Relaxed structures from a DFT study of interstitial O in a stack of amorphous Al2O3 between Mo(110) electrodes with 6.2 more O per nm²

They can include metastable forms and reference structures, such as a clean host or a free molecule. Learned potentials proposed many of the starting structures, and made any amorphous part.

A periodic cell (Al66Mo80O114), relaxed in r2SCAN:
260
Lattice="10.3305 0 0 -0.961 10.8722 0 -0.2995 -0.2662 28.168" pbc="T T T"
Mo 1.623 2.45 0.021
Mo 9.388 2.976 0.029
Mo 4.094 4.531 0
Mo 8.812 5.823 0.042
Mo 0.987 7.807 -0.001
Mo 6.905 1.121 0.112
Mo 4.267 1.673 0.116
Mo 1.07 5.275 0.111
Mo 3.441 9.942 0.061
Mo 0.836 10.611 0.094
Mo 3.591 7.245 0.185
Mo -0.442 9.572 2.13
Mo 7.278 10.178 2.134
Mo 2.953 0.72 2.221
Mo 7.952 2.026 2.216
Mo 2.687 3.444 2.184
Mo 7.7 4.795 2.19
Mo 5.079 5.446 2.245
Mo 2.437 6.149 2.224
Mo -0.214 6.889 2.232
Mo 7.461 7.526 2.175
Mo 4.848 8.174 2.199
Mo 0.303 1.401 2.254
Mo 5.33 2.731 2.252
Mo 0.012 4.087 2.259
Mo 2.165 8.884 2.271
Mo 4.633 10.829 2.254
Mo 9.408 0.378 4.418
Mo 3.895 4.448 4.442
Mo 6.295 6.493 4.415
Mo 0.997 7.866 4.417
Mo 8.673 8.555 4.435
Mo 6.81 1.048 4.468
Mo 4.147 1.72 4.466
Mo 1.493 2.413 4.452
Mo 9.17 3.119 4.458
Mo 6.544 3.744 4.463
Mo 1.233 5.161 4.458
Mo 8.916 5.819 4.467
Mo 3.643 7.178 4.453
Mo 6.051 9.218 4.46
Mo 3.427 9.884 4.464
Mo 0.758 10.565 4.453
Mo 2.685 3.409 6.647
Mo 5.058 5.427 6.624
Mo 7.476 7.553 6.62
Mo -0.454 9.577 6.617
Mo 2.963 0.681 6.713
Mo 0.286 1.411 6.662
Mo 7.984 2.031 6.72
Mo 5.376 2.691 6.683
Mo 0.019 4.111 6.707
Mo 7.702 4.795 6.681
Mo 2.426 6.13 6.655
Mo -0.241 6.855 6.714
Mo 4.857 8.135 6.699
Mo 2.205 8.84 6.709
Mo 7.238 10.239 6.743
Mo 5.621 -0.057 6.787
Mo 3.926 4.262 8.834
Mo 8.804 5.965 8.768
Mo 6.139 6.229 8.778
Mo 0.958 7.979 8.804
Mo 9.668 0.489 8.876
Mo 4.196 1.631 8.855
Mo 1.561 2.369 8.894
Mo 9.203 3.318 8.91
Mo 6.627 3.591 8.932
Mo 1.325 5.127 8.853
Mo 6.036 8.819 8.939
Mo 8.743 8.759 8.902
Mo 0.885 10.544 8.882
Mo 3.548 7.105 9.041
Mo 3.526 9.708 8.96
Mo 6.857 1.099 9.155
O -0.323 5.001 10.132
O 7.478 7.412 10.053
O 7.109 10.34 10.131
O 2.619 1.14 10.212
O 2.306 3.858 10.247
O 4.566 5.709 10.223
O 1.705 6.677 10.229
O 5.004 0.352 10.265
O -0.054 2.174 10.286
O 4.513 8.498 10.516
O 6.481 4.178 10.979
Al 0.205 6.539 11.375
O 7.253 1.452 11.505
Al 3.696 0.366 11.594
Al 2.728 3.242 11.816
Al 5.243 5.159 11.79
Al 7.569 7.265 11.838
Al 8.15 -0.034 11.893
Al -0.09 2.18 12.062
Al 7.293 3.076 12.074
O 0.416 8.207 12.112
O 3.987 2.05 12.166
O 8.894 6.211 12.162
O 9.858 0.463 12.253
O 5.89 6.766 12.263
Al 4.573 8.122 12.345
O 7.993 8.96 12.271
O 1.27 10.475 12.343
O 8.985 3.363 12.537
Al -0.418 9.806 12.459
O 3.664 4.607 12.609
O 3.658 9.928 12.643
O 0.865 5.489 12.68
O 3.021 7.314 12.694
Al 1.985 8.843 12.813
O 1.406 2.736 12.891
O 6.087 3.71 13.365
Al 9.547 4.906 13.367
Al 2.459 5.777 13.367
O 6.554 10.534 13.614
Al 4.673 2.602 13.671
Al 7.763 9.299 14.049
O 5.048 8.503 14.055
Al 4.779 10.362 14.113
O -0.831 9.629 14.264
O 5.426 1.236 14.417
O 8.179 5.308 14.475
O 1.748 8.734 14.542
Al 1.714 3.248 14.754
O 0.059 4.071 14.795
O 7.428 7.806 14.813
O 3.376 2.58 14.895
Al 6.8 4.279 14.94
O 2.227 5.108 14.997
O -0.17 6.976 15.422
O 7.977 2.973 15.458
Al 5.627 7.588 15.505
Al 0.152 8.756 15.483
O 5.91 5.781 15.639
Al 8.414 6.608 15.625
O 4.05 10.181 15.822
Al 2.858 8.901 15.9
Al 4.675 1.733 16.065
O 5.566 3.375 16.138
Al 0.798 5.602 16.097
O 0.964 2.343 16.222
Al 9.601 3.185 16.247
O 3.863 7.512 16.254
O 6.234 8.843 16.699
O 1.397 9.264 16.824
Al 7.147 2.599 16.988
O 9.205 9.158 16.964
O 6.089 1.171 17.146
O -0.481 4.76 17.124
Al 5.597 4.965 17.248
O 8.078 6.776 17.346
Al 5.31 10.252 17.284
O 3.468 1.386 17.453
O 1.709 6.359 17.452
O 8.82 2.168 17.623
Al 1.727 1.722 17.664
Al 7.683 8.558 17.745
O 7.153 4.249 17.79
Al 3.561 6.637 17.765
O 3.874 4.76 17.898
Al 0.203 9.565 18.022
O 5.399 6.593 18.148
O 6.89 10.391 18.266
Al 8.658 5.323 18.46
O 4.127 9.862 18.535
O 1.144 0.335 18.594
Al 4.199 0.492 18.823
O 1.718 2.978 18.941
Al 1.125 6.808 19.075
Al 3.011 4.145 19.263
O 2.952 7.553 19.269
O 7.804 0.379 19.442
Al 8.631 2.051 19.358
O 0.319 8.519 19.41
O -0.517 6.335 19.52
Al 6.278 6.845 19.638
O 7.569 8.164 19.551
O 9.324 3.787 19.742
O 5.181 1.336 19.939
O 7.457 5.618 19.896
O 2.166 10.392 19.895
O 2.063 5.45 20.041
Al 3.353 9.096 20.129
Al 0.533 3.125 20.241
O 7.222 2.714 20.292
O -0.202 1.463 20.387
Al 9.184 7.857 20.376
Al 1.486 -0.01 20.462
O 3.83 3.478 20.675
Al 6.485 0.362 20.796
O 4.936 6.617 20.769
Al 7.773 4.292 20.949
Al 5.495 2.786 21.024
Al 3.166 6.539 20.974
O 4.767 9.619 21.119
O -0.812 9.846 21.282
O 2.608 8.093 21.673
Al 9.507 0.483 21.848
O 2.057 0.857 21.85
O 1.143 3.573 21.857
O 6.134 4.363 21.858
O 6.923 10.556 21.953
O 6.04 1.508 22.2
Al 2.932 3.781 22.247
O 9.09 7.537 22.181
O 8.89 4.71 22.299
O 8.915 2.113 22.446
O 3.46 5.475 22.423
Al 5.331 5.89 22.43
Al 5.874 9.169 22.448
O 6.276 7.469 22.688
Al -0.351 3.456 22.847
Al -0.97 9.158 23.118
Al 3.045 0.887 23.244
Al 7.376 1.927 23.225
O 3.712 2.584 23.274
Al 8.937 6.146 23.291
Al 2.219 8.533 23.335
O -0.115 0.131 23.488
O 2.86 10.16 23.669
O 0.524 8.57 23.874
O 5.367 9.217 24.165
O 7.091 3.299 24.298
O 0.044 5.787 24.291
O 5.157 5.853 24.32
O 7.949 8.985 24.326
O 0.149 3.012 24.43
O 7.621 6.136 24.447
O 7.407 0.848 24.61
O 2.524 7.295 24.594
Al 6.63 7.696 24.557
Al 0.501 1.251 24.756
O 2.229 1.302 24.783
O 2.574 4.319 24.882
Al 3.503 5.858 25.04
Al 4.147 10.251 24.958
Al 6.469 4.797 25.065
Al 3.553 2.67 25.192
Al 0.702 7.269 25.212
Al 7.549 10.501 25.24
O 4.866 1.121 25.294
Al 0.832 4.456 25.364
Al 6.318 2.133 25.489
O 5.149 3.555 25.782
O 9.925 0.416 26.005
O 6.593 7.748 26.447
O 1.197 5.982 26.464
O -0.366 8.089 26.459
O 4.136 9.423 26.501
O 7.039 5.001 26.814
O 4.067 5.9 26.756
O 7.32 2.316 26.941
O 0.348 3.495 26.861
O 6.764 10.417 26.901
O 2.973 2.646 26.972
Mo 8.382 7.941 27.886
Mo 5.881 6.376 27.967
Mo 5.682 8.94 27.975
Mo 9.371 0.27 28.08
Mo 6.205 3.55 28.161

A periodic cell (Al66Mo80O114), relaxed in r2SCAN:
260
Lattice="10.3305 0 0 -0.961 10.8722 0 -0.2995 -0.2662 28.168" pbc="T T T"
Mo 1.623 2.462 0.023
Mo 9.388 2.983 0.03
Mo 8.818 5.825 0.049
Mo 6.943 1.12 0.103
Mo 4.279 1.684 0.127
Mo 1.071 5.269 0.087
Mo 3.472 9.957 0.057
Mo 0.854 10.618 0.087
Mo 3.612 7.28 0.187
Mo -0.414 9.59 2.125
Mo 7.305 10.193 2.141
Mo 2.979 0.736 2.223
Mo 7.977 2.042 2.221
Mo 5.357 2.747 2.249
Mo 2.712 3.463 2.181
Mo 7.723 4.818 2.2
Mo 5.1 5.461 2.238
Mo 2.462 6.162 2.218
Mo -0.187 6.902 2.229
Mo 7.483 7.545 2.178
Mo 4.872 8.192 2.206
Mo 0.328 1.42 2.256
Mo 0.034 4.105 2.261
Mo 2.188 8.903 2.279
Mo 4.663 10.843 2.258
Mo 9.439 0.398 4.42
Mo 3.929 4.469 4.444
Mo 6.324 6.519 4.432
Mo 1.033 7.887 4.421
Mo 8.708 8.574 4.448
Mo 6.837 1.076 4.478
Mo 4.183 1.744 4.472
Mo 1.528 2.436 4.458
Mo 9.203 3.145 4.463
Mo 6.572 3.776 4.471
Mo 1.271 5.186 4.464
Mo 8.951 5.843 4.48
Mo 3.679 7.198 4.467
Mo 6.083 9.238 4.477
Mo 3.462 9.904 4.479
Mo 0.794 10.585 4.461
Mo -0.412 9.606 6.617
Mo 2.998 0.714 6.734
Mo 0.335 1.445 6.662
Mo 8.025 2.058 6.715
Mo 5.402 2.719 6.696
Mo 2.732 3.445 6.664
Mo 0.071 4.136 6.714
Mo 7.74 4.839 6.703
Mo 5.108 5.466 6.661
Mo 2.47 6.147 6.675
Mo -0.194 6.88 6.732
Mo 7.523 7.59 6.652
Mo 4.892 8.159 6.741
Mo 2.242 8.866 6.728
Mo 7.266 10.272 6.748
Mo 5.649 -0.026 6.818
Mo 8.86 6.001 8.789
Mo 0.998 8.023 8.81
Mo 9.724 0.558 8.86
Mo 4.244 1.658 8.922
Mo 1.636 2.42 8.943
Mo 9.272 3.309 8.891
Mo 6.648 3.61 8.914
Mo 3.94 4.328 8.895
Mo 1.369 5.151 8.893
Mo 6.179 6.267 8.864
Mo 8.748 8.794 8.906
Mo 0.922 10.583 8.893
Mo 6.048 8.827 8.977
Mo 3.566 9.78 9.004
Mo 3.592 7.141 9.091
Mo 6.865 1.224 9.223
O -0.322 4.921 10.064
O 7.534 7.506 10.12
O 7.424 10.23 10.06
O 2.671 1.153 10.246
O 5.011 0.394 10.339
O -0.003 2.144 10.282
O 2.369 3.884 10.315
O 4.626 5.754 10.279
O 1.698 6.725 10.257
O 4.467 8.536 10.455
O 6.598 4.329 10.872
O 7.42 1.514 11.346
Al 0.322 6.712 11.508
Al 3.686 0.463 11.797
Al 7.194 10.754 11.781
Al 2.834 3.323 11.927
Al 5.361 5.239 11.9
Al 7.655 7.4 11.943
Al 7.362 3.151 11.975
Al -0.065 2.188 12.076
O 8.993 6.297 12.102
O 0.478 8.347 12.156
O 4.091 2.145 12.324
O 5.979 6.893 12.315
O 9.778 0.509 12.382
O 9.055 3.453 12.417
Al 4.736 8.398 12.468
O 5.846 9.946 12.494
O 1.204 10.62 12.491
O 8.154 9.013 12.57
O 3.731 4.708 12.674
O 0.951 5.589 12.725
O 3.144 7.408 12.743
Al -0.418 9.886 12.702
O 3.497 9.953 12.743
O 1.439 2.763 12.871
Al 2.025 8.907 12.95
O 6.143 3.882 13.186
Al 9.615 4.95 13.323
Al 2.554 5.881 13.45
Al 4.802 2.784 13.956
Al 4.924 10.382 14.104
O 5.025 8.556 14.33
O 5.765 1.343 14.401
O 8.202 5.374 14.363
Al 7.845 9.466 14.397
O -0.724 9.697 14.499
O 1.701 8.529 14.635
Al 1.732 3.16 14.743
O 0.076 4.063 14.734
Al 6.84 4.328 14.844
O 7.715 -0.128 14.879
O 3.327 2.302 14.897
O 7.995 2.914 15.008
O 2.267 5.021 15.005
O 7.461 7.98 15.196
O -0.229 6.886 15.499
O 3.606 10.413 15.522
Al 7.338 1.427 15.706
O 5.42 3.522 15.667
O 6.114 5.874 15.712
Al 8.333 6.533 15.658
Al 0.167 8.653 15.661
Al 5.648 7.7 15.77
Al 2.849 8.913 15.925
Al 4.474 1.274 15.993
O 0.883 2.247 16.119
Al 9.5 3.069 16.075
Al 0.755 5.47 16.068
O 3.899 7.587 16.409
O 6.074 1.061 16.965
O -0.551 4.56 17.047
O 1.425 9.137 16.963
O 8.593 1.836 17.109
Al 5.583 4.758 17.13
O 9.273 9.054 17.127
O 6.262 8.991 17.186
O 1.696 6.191 17.436
O 8.123 6.588 17.415
O 3.339 1.286 17.469
Al 1.571 1.62 17.602
Al 7.809 8.313 17.746
O 7.122 4.041 17.769
O 3.85 4.611 17.845
Al 3.546 6.519 17.774
Al 5.546 10.445 17.907
O 5.386 6.413 18.123
Al 0.288 9.45 18.246
Al 8.62 5.059 18.394
O 1.026 0.279 18.586
Al 7.649 2.356 18.591
O 4.014 9.881 18.563
O 1.534 2.941 18.835
Al 3.92 0.388 18.878
Al 1.081 6.624 19.047
O 7.338 0.502 19.197
Al 2.882 4.043 19.176
O 2.931 7.477 19.255
O 8.996 3.446 19.53
O -0.472 5.89 19.474
O 7.525 8.082 19.522
O 0.139 8.17 19.458
Al 6.215 6.753 19.603
O 1.879 10.145 19.8
O 2.068 5.386 20.013
O 7.517 5.656 19.997
O 4.849 1.204 20.054
Al 0.267 2.94 20.082
O 6.708 2.892 20.058
Al 3.241 9.019 20.134
Al 9.02 7.288 20.279
Al 1.374 0.073 20.61
O 0.029 1.307 20.624
O 3.656 3.434 20.639
Al 6.363 0.35 20.733
O 4.899 6.544 20.764
Al 7.567 4.179 20.934
Al 3.125 6.482 20.945
Al 5.242 2.724 21.036
O 4.656 9.576 21.101
O -0.811 9.866 21.444
O 0.99 3.541 21.707
O 2.577 8.034 21.679
Al 9.382 0.439 21.831
O 6.827 10.487 21.841
O 2.287 0.733 21.915
O 6.017 4.301 21.942
O 9.042 7.383 22.111
O 5.956 1.479 22.169
Al 2.767 3.755 22.165
O 8.782 4.629 22.242
O 8.71 2.11 22.297
O 3.36 5.436 22.423
Al 5.243 5.838 22.442
Al 5.797 9.114 22.381
Al -0.446 3.357 22.726
O 6.211 7.42 22.683
Al -1.01 9.023 23.001
Al 7.253 1.936 23.21
Al 3.169 0.881 23.329
O 3.649 2.664 23.281
Al 8.858 6.043 23.264
Al 2.179 8.522 23.32
O 9.967 0.211 23.592
O 2.871 10.101 23.748
O 0.472 8.545 23.843
O 5.384 9.188 24.14
O 0.095 3.015 24.342
O 7.009 3.285 24.325
O -0.034 5.779 24.3
O 5.083 5.807 24.332
O 7.972 8.928 24.274
O 7.563 6.108 24.444
Al 6.621 7.71 24.521
O 7.366 0.837 24.598
O 2.459 7.289 24.607
Al 0.503 1.285 24.737
O 2.225 1.321 24.805
Al 4.206 10.245 24.941
O 2.514 4.329 24.958
Al 3.442 5.864 25.035
Al 6.417 4.798 25.072
Al 7.691 10.559 25.065
O 4.838 1.135 25.21
Al 3.501 2.716 25.189
Al 0.639 7.272 25.184
Al 0.754 4.449 25.32
Al 6.296 2.114 25.514
O 5.121 3.554 25.892
O 9.988 0.442 26.044
O 6.607 7.752 26.447
O 1.125 6 26.475
O -0.37 8.126 26.474
O 4.199 9.471 26.517
O 0.325 3.482 26.833
O 7.04 5.013 26.823
O 4.044 5.928 26.759
O 7.336 2.324 26.94
O 6.836 10.43 26.857
O 2.964 2.64 26.992
Mo 8.394 7.965 27.886
Mo 5.897 6.404 27.963
Mo 5.738 8.979 27.962
Mo 9.377 0.277 28.054
Mo 3.825 4.279 28.124
Mo 6.21 3.555 28.153
Mo 0.701 7.545 28.157

A periodic cell (Al66Mo80O114), relaxed in r2SCAN:
260
Lattice="10.3305 0 0 -0.961 10.8722 0 -0.2995 -0.2662 28.168" pbc="T T T"
Mo 1.619 2.442 0.018
Mo 9.382 2.958 0.022
Mo 8.805 5.801 0.047
Mo 0.992 7.789 -0.003
Mo 6.918 1.103 0.116
Mo 4.273 1.668 0.131
Mo 1.061 5.245 0.086
Mo 3.45 9.94 0.077
Mo 0.848 10.605 0.098
Mo 3.599 7.25 0.192
Mo -0.42 9.571 2.131
Mo 7.3 10.176 2.141
Mo 2.969 0.724 2.233
Mo 7.973 2.022 2.224
Mo 2.703 3.446 2.19
Mo 7.717 4.795 2.202
Mo 2.453 6.146 2.226
Mo -0.191 6.884 2.231
Mo 7.479 7.524 2.183
Mo 4.866 8.172 2.21
Mo 0.319 1.404 2.255
Mo 5.351 2.729 2.263
Mo 0.028 4.087 2.263
Mo 5.096 5.446 2.252
Mo 2.183 8.888 2.282
Mo 4.656 10.829 2.267
Mo 9.443 0.386 4.427
Mo 6.327 6.502 4.429
Mo 1.031 7.878 4.43
Mo 8.712 8.564 4.447
Mo 6.841 1.063 4.479
Mo 4.186 1.735 4.478
Mo 1.53 2.429 4.462
Mo 9.206 3.13 4.467
Mo 6.578 3.757 4.476
Mo 3.928 4.458 4.454
Mo 1.269 5.174 4.47
Mo 8.954 5.83 4.483
Mo 3.678 7.189 4.466
Mo 6.086 9.227 4.476
Mo 3.462 9.896 4.479
Mo 0.793 10.581 4.465
Mo 5.111 5.45 6.649
Mo 7.533 7.578 6.64
Mo -0.415 9.6 6.636
Mo 3 0.71 6.737
Mo 0.342 1.442 6.673
Mo 8.035 2.055 6.735
Mo 5.417 2.711 6.702
Mo 2.739 3.434 6.671
Mo 0.079 4.134 6.722
Mo 7.754 4.824 6.701
Mo 2.48 6.146 6.676
Mo -0.186 6.88 6.734
Mo 4.898 8.151 6.725
Mo 2.248 8.867 6.729
Mo 7.28 10.263 6.742
Mo 5.659 -0.029 6.806
Mo 8.863 6.006 8.778
Mo 6.193 6.251 8.825
Mo 1.021 8.031 8.808
Mo 9.75 0.578 8.869
Mo 4.275 1.665 8.917
Mo 9.284 3.344 8.921
Mo 6.668 3.62 8.944
Mo 3.978 4.329 8.901
Mo 1.395 5.143 8.887
Mo 6.079 8.839 8.929
Mo 8.771 8.83 8.937
Mo 0.953 10.598 8.906
Mo 1.651 2.43 8.952
Mo 3.589 9.786 8.986
Mo 3.623 7.145 9.082
Mo 6.904 1.196 9.25
O 7.535 7.428 10.03
O 7.269 10.364 9.977
O -0.263 5.029 10.119
O 1.755 6.715 10.217
O 5.047 0.398 10.325
O 2.706 1.179 10.251
O 0.016 2.179 10.3
O 2.403 3.89 10.319
O 4.66 5.767 10.276
O 4.541 8.562 10.412
O 6.6 4.302 10.903
O 7.446 1.495 11.388
Al 0.309 6.602 11.427
Al 3.719 0.459 11.768
Al 7.289 10.68 11.802
Al 2.858 3.322 11.932
Al 5.389 5.271 11.902
Al 7.704 7.433 11.865
Al 7.379 3.133 12.006
O 8.33 9.067 11.982
Al -0.054 2.205 12.101
O 8.989 6.294 12.133
O 0.529 8.248 12.097
O 4.108 2.132 12.336
O 6.035 6.93 12.315
O 9.825 0.54 12.419
O 1.226 10.534 12.389
O 9.067 3.468 12.458
Al 4.806 8.419 12.483
O 3.249 7.368 12.589
Al -0.449 9.822 12.57
O 5.965 9.909 12.625
O 3.766 4.7 12.682
O 0.97 5.572 12.715
Al 2.101 8.854 12.73
O 3.557 9.948 12.668
O 1.459 2.787 12.893
O 6.168 3.894 13.221
Al 9.609 4.984 13.35
Al 2.58 5.912 13.408
Al 4.828 2.795 13.943
Al 5.018 10.409 14.148
O 5.832 1.376 14.421
O 8.196 5.406 14.395
O 1.902 8.373 14.432
O 4.896 8.582 14.399
O -0.714 9.594 14.41
Al 1.755 3.221 14.736
O 0.085 4.137 14.789
O 3.352 2.347 14.901
Al 6.849 4.353 14.874
O 2.288 5.075 14.993
O 7.779 -0.065 15.102
O 8.025 2.975 15.07
O 7.419 8.044 15.17
Al 0.378 8.499 15.249
Al 8.088 9.653 15.351
O -0.25 6.886 15.462
O 3.6 10.486 15.516
O 5.438 3.545 15.709
Al 8.271 6.589 15.666
Al 7.338 1.525 15.785
O 6.146 5.914 15.762
Al 5.636 7.724 15.779
Al 2.938 8.917 15.776
Al 4.499 1.344 16.012
O 0.903 2.315 16.117
Al 9.512 3.151 16.143
Al 0.757 5.486 16.077
O 3.888 7.609 16.449
O 1.291 9.155 16.652
O 6.067 1.125 17.013
O 8.879 9.368 17.007
O -0.532 4.637 17.135
O 8.626 1.897 17.172
Al 5.598 4.793 17.179
O 6.208 9.012 17.201
O 1.673 6.251 17.432
O 8.169 6.686 17.442
O 3.385 1.359 17.485
Al 1.632 1.699 17.574
O 7.142 4.078 17.793
Al 3.53 6.556 17.808
O 3.845 4.662 17.876
Al 7.692 8.321 17.872
Al 0.117 9.557 17.875
Al 5.529 10.495 17.924
O 5.385 6.471 18.165
O 1.082 0.303 18.445
Al 8.628 5.181 18.515
Al 7.678 2.429 18.633
O 4.009 9.917 18.574
Al 3.932 0.435 18.895
O 1.548 2.947 18.856
Al 1.026 6.721 19.022
O 7.35 0.506 19.217
Al 2.865 4.083 19.201
O 0.088 8.375 19.159
O 2.877 7.518 19.268
O 9.046 3.509 19.576
O -0.549 6.168 19.638
O 7.476 8.12 19.627
Al 6.184 6.749 19.681
O 1.928 10.21 19.832
O 7.405 5.574 19.939
O 2.006 5.42 19.996
O 4.858 1.237 20.084
Al 0.273 2.866 20.09
O 6.748 2.875 20.12
Al 3.232 9.05 20.143
Al 9.136 7.77 20.406
Al 1.367 -0.047 20.541
O 0.021 1.189 20.527
O 3.652 3.457 20.648
Al 6.363 0.364 20.748
O 4.832 6.562 20.797
Al 7.545 4.209 20.972
Al 3.057 6.49 20.962
Al 5.247 2.74 21.073
O 4.636 9.591 21.127
O -0.871 9.651 21.289
O 0.988 3.468 21.701
O 2.507 8.044 21.682
Al 9.382 0.38 21.774
O 6.829 10.46 21.844
O 2.14 0.563 21.967
O 5.98 4.319 21.967
O 5.986 1.483 22.189
Al 2.752 3.74 22.178
O 9.019 7.426 22.21
O 8.77 2.053 22.288
O 8.764 4.61 22.269
O 3.308 5.429 22.434
Al 5.773 9.121 22.408
Al 5.191 5.848 22.464
Al -0.448 3.346 22.73
O 6.172 7.424 22.699
Al -1.026 9.07 23.09
Al 7.306 1.91 23.209
O 3.615 2.584 23.24
Al 3.099 0.817 23.313
Al 8.849 6.036 23.279
Al 2.152 8.504 23.342
O -0.251 0.089 23.456
O 2.859 10.074 23.758
O 0.462 8.536 23.888
O 5.381 9.202 24.173
O 0.091 2.954 24.333
O 7.053 3.268 24.312
O -0.041 5.736 24.305
O 5.06 5.809 24.342
O 7.937 8.923 24.338
O 7.542 6.092 24.446
Al 6.595 7.681 24.539
O 7.389 0.828 24.596
O 2.45 7.258 24.611
Al 0.479 1.199 24.68
O 2.205 1.274 24.81
O 2.507 4.28 24.927
Al 4.162 10.211 24.976
Al 6.403 4.768 25.055
Al 3.42 5.827 25.057
O 4.842 1.098 25.247
Al 3.499 2.665 25.179
Al 0.632 7.23 25.198
Al 7.563 10.482 25.179
Al 0.749 4.396 25.315
Al 6.295 2.102 25.491
O 5.114 3.525 25.807
O 9.931 0.393 25.981
O 1.141 5.958 26.469
O 6.581 7.726 26.462
O -0.386 8.075 26.483
O 4.163 9.406 26.533
O 0.314 3.456 26.83
O 7.018 4.982 26.818
O 4.029 5.88 26.773
O 7.309 2.297 26.941
O 6.78 10.404 26.884
O 2.968 2.622 26.987
Mo 8.376 7.932 27.895
Mo 9.378 0.263 28.048
Mo 5.881 6.366 27.971
Mo 5.706 8.938 27.984
Mo 6.204 3.538 28.163
Mo 3.802 4.247 28.164
